Computed properties of V2Mn3CoPb2 (R3m)

V2Mn3CoPb2 was built from V2Mn3CoSi2 (R3m; itself a constructed crystal) by replacing Si by Pb.

How was it computed?
We optimised the atoms and lattice with plane-wave r2SCAN, keeping the symmetry. For comparison we relaxed it with PBEsol and the machine-learned potential MACE-MPA-0.

Computing times, on virtual CPUs of a shared AMD EPYC server
Method | k-points | One run
r2SCAN | 10×10×10 | 2.3 min on 1 CPU
PBEsol | 10×10×10 | 96 s on 1 CPU
r2SCAN+rVV10 | 10×10×10 | 85 s on 1 CPU
HSE06 | 8×8×8 | 95 s on 8 CPUs
HSE12s | 8×8×8 | 2.4 min on 8 CPUs
MACE-MPA-0 | n/a | under 1 s on 1 CPU
One run is the wall time to compute the 8-atom cell from scratch, at fixed geometry with those k-points, plus any analysis of its bands, orbitals and charges, which differs between methods.

A machine-learned potential finds that this structure, once disturbed, distorts and gains at least 62 meV per atom. The properties listed below are for a state with no moment on Co or Mn. The formation energy's elemental references include antiferromagnetic fcc Mn. The density of states is a broadened average over interpolated bands, and can be 20% or more from the value at the Fermi level itself. A review of the runs doubts the density of states, as the average over energy may be far from the value at the Fermi level itself, and can even change the other way.

Where are the atoms?
The crystal is trigonal (R3m). Its primitive cell in fractional coordinates:
a, b, c = 4.275, 4.275, 7.401 Å; α, β, γ = 106.79°, 106.79°, 60°
Pb 0.753 0.753 0.2589
Pb 0.2527 0.2527 0.7582
V 0.9981 0.9981 0.9943
V 0.504 0.504 0.5119
Mn 0.8788 0.8788 0.6363
Mn 0.6291 0.6291 0.8872
Mn 0.1273 0.1273 0.3818
Co 0.3778 0.3778 0.1335

What is known of its stability?
At 0 K, PBEsol finds no imaginary vibration at the zone centre. In r2SCAN it is unstable against its elements.

What does the calculation predict?
Property | Method and value
Formation energy (eV/atom) | r2SCAN gives 0.503, PBEsol gives 0.332, MACE-MPA-0 gives 0.300
Volume per atom (Å³) | r2SCAN gives 13.80, PBEsol gives 13.60, MACE-MPA-0 gives 15.11
Bulk modulus (GPa) | r2SCAN gives 199, PBEsol gives 198, MACE-MPA-0 gives 96
Density of states at E_F (states/eV per atom) | r2SCAN gives 0.49, PBEsol gives 0.73

It has no band gap in r2SCAN, and the states at the Fermi level are mainly V d, Mn d and Co d. The hybrid HSE06 in a DFT program disagrees on the formation energy, giving 0.963 eV/atom.